Relaxed crystal structures

KNO3 (Pnma), relaxed in PBE:
{"group": "Pnma", "cell": {"a": 9.297, "b": 5.393, "c": 6.639}, "sites": [["K", "4c", 0.0393, 0.25, 0.2476], ["N", "4c", 0.2658, 0.25, 0.884], ["O", "4c", 0.4014, 0.25, 0.861], ["O", "8d", 0.1994, 0.0466, 0.8975]]}

KNO3 (Pmmn), relaxed in PBE:
{"group": "Pmmn", "origin": 2, "cell": {"a": 5.558, "b": 5.648, "c": 4.861}, "sites": [["K", "2b", 0.75, 0.25, 0.902], ["N", "2a", 0.25, 0.25, 0.5152], ["O", "2a", 0.25, 0.25, 0.7766], ["O", "4f", 0.4473, 0.25, 0.3871]]}

KNO3 (Pnma), relaxed in PBE:
{"group": "Pnma", "cell": {"a": 8.875, "b": 5.444, "c": 7.028}, "sites": [["K", "4c", 1.0962, 0.25, 0.2796], ["N", "4c", 0.1124, 0.25, 0.8151], ["O", "4c", 0.0281, 0.25, 0.6696], ["O", "8d", 0.1528, 0.0488, 0.8887]]}

KNO3 (P31), relaxed in PBE:
{"group": "P3_1", "cell": {"a": 6.2, "c": 7.033}, "sites": [["K", "3a", 0.658, 0.6831, 0.5], ["N", "3a", 0.706, 0.6464, 0.0288], ["O", "3a", 0.9168, 0.7396, 0.1122], ["O", "3a", 0.5377, 0.6763, 0.1014], ["O", "3a", 0.6712, 0.5267, 0.8765]]}

KNO3 (P-421m), relaxed in PBE:
{"group": "P-42_1m", "cell": {"a": 5.637, "c": 4.838}, "sites": [["K", "2a", 0, 0, 0], ["N", "2c", 0, 0.5, 0.5228], ["O", "2c", 0, 0.5, 0.7858], ["O", "4e", 0.1374, 0.6374, 0.3949]]}

KNO3 (P4bm), relaxed in PBE:
{"group": "P4bm", "cell": {"a": 5.626, "c": 4.842}, "sites": [["K", "2a", 0, 0, 0], ["N", "2b", 0, 0.5, 0.525], ["O", "2b", 0, 0.5, 0.7888], ["O", "4c", 0.1377, 0.6377, 0.3983]]}

KNO3 (I4cm), relaxed in PBE:
{"group": "I4cm", "cell": {"a": 5.636, "c": 9.628}, "sites": [["K", "4a", 0, 0, 0], ["N", "4b", 0, 0.5, 0.263], ["O", "4b", 0, 0.5, 0.3957], ["O", "8c", 0.1375, 0.6375, 0.1993]]}

KNO3 (Pccn), relaxed in PBE:
{"group": "Pccn", "cell": {"a": 5.503, "b": 5.805, "c": 9.643}, "sites": [["K", "4d", 0.25, 0.75, 0.0363], ["N", "4c", 0.25, 0.25, 0.2605], ["O", "4c", 0.25, 0.25, 0.3923], ["O", "8e", 0.4249, 0.3406, 0.1963]]}

KNO3 (Pnma), relaxed in PBE:
{"group": "Pnma", "cell": {"a": 6.659, "b": 5.497, "c": 9.29}, "sites": [["K", "4c", 0.7542, 0.25, 0.4165], ["N", "4c", 0.9153, 0.25, 0.7546], ["O", "4c", 0.9119, 0.25, 0.8907], ["O", "8d", 0.9149, 0.4493, 0.6864]]}
